Crystal record: SrScAlTeSe3 (Aem2)

SrScAlTeSe3 was built from SrInAlTe4 (P4/nbm; itself a constructed crystal) by replacing 75% of the Te by Se in an ordered pattern, then replacing In by Sc.

Method
The geometry is from r2SCAN (our DFT code, 500 eV cutoff) under symmetry constraints. Single-point runs followed with the hybrid HSE06 (VASP). Values from PBEsol (our DFT code) follow a separate relaxation.

Computing times, on virtual CPUs of a shared AMD EPYC server
Method | k-points | One run
r2SCAN (our DFT code) | 4×4×4 | 1.7 min on 1 CPU
PBEsol (our DFT code) | 4×4×4 | 52 s on 1 CPU
r2SCAN+D3(BJ)-ATM+SOC (our DFT code) | 4×4×4 | 80 s on 4 CPUs
mTASK (VASP) | 4×4×4 | not given
HISS (our DFT code) | 2×2×2 | 81 s on 1 CPU
HSE06 (VASP) | 2×2×2 | not given
One run is the wall time to compute the 14-atom cell from scratch, at fixed geometry with those k-points, plus any analysis of its bands, orbitals and charges, which differs between methods.

Spin-orbit coupling is left out of the properties listed below, though the crystal holds Te.

Properties
Band gap (eV): r2SCAN gives 2.41, HSE06 gives 2.94, PBEsol gives 1.84
Formation energy (eV/atom): r2SCAN gives −1.585, PBEsol gives −1.343
Volume per atom (Å³): r2SCAN gives 29.87, PBEsol gives 28.32
Mean static permittivity: r2SCAN gives 11.5, PBEsol gives 12.6
Bulk modulus (GPa): PBEsol gives 31
Harmonic-mean hole mass (m_e): r2SCAN gives 0.67, PBEsol gives 0.58

In r2SCAN the valence edge is mainly Se p and Te p; the conduction edge is mainly Sc d.

Stability
At 0 K, r2SCAN finds no imaginary vibration at the zone centre.

Structure
data_SrScAlTeSe3
_symmetry_space_group_name_H-M 'Aem2'
_symmetry_Int_Tables_number 39
_cell_length_a 6.745
_cell_length_b 11.358
_cell_length_c 10.916
_cell_angle_alpha 90
_cell_angle_beta 90
_cell_angle_gamma 90
loop_
_atom_site_label
_atom_site_fract_x
_atom_site_fract_y
_atom_site_fract_z
Al1 0.0061 0.25 0.2422
Sr1 0 0 0.4908
Sc1 0.5329 0.25 0.2883
Se1 0.2192 0.0844 0.7421
Te1 0.2874 0.25 0.0736
Se2 0.2101 0.25 0.4207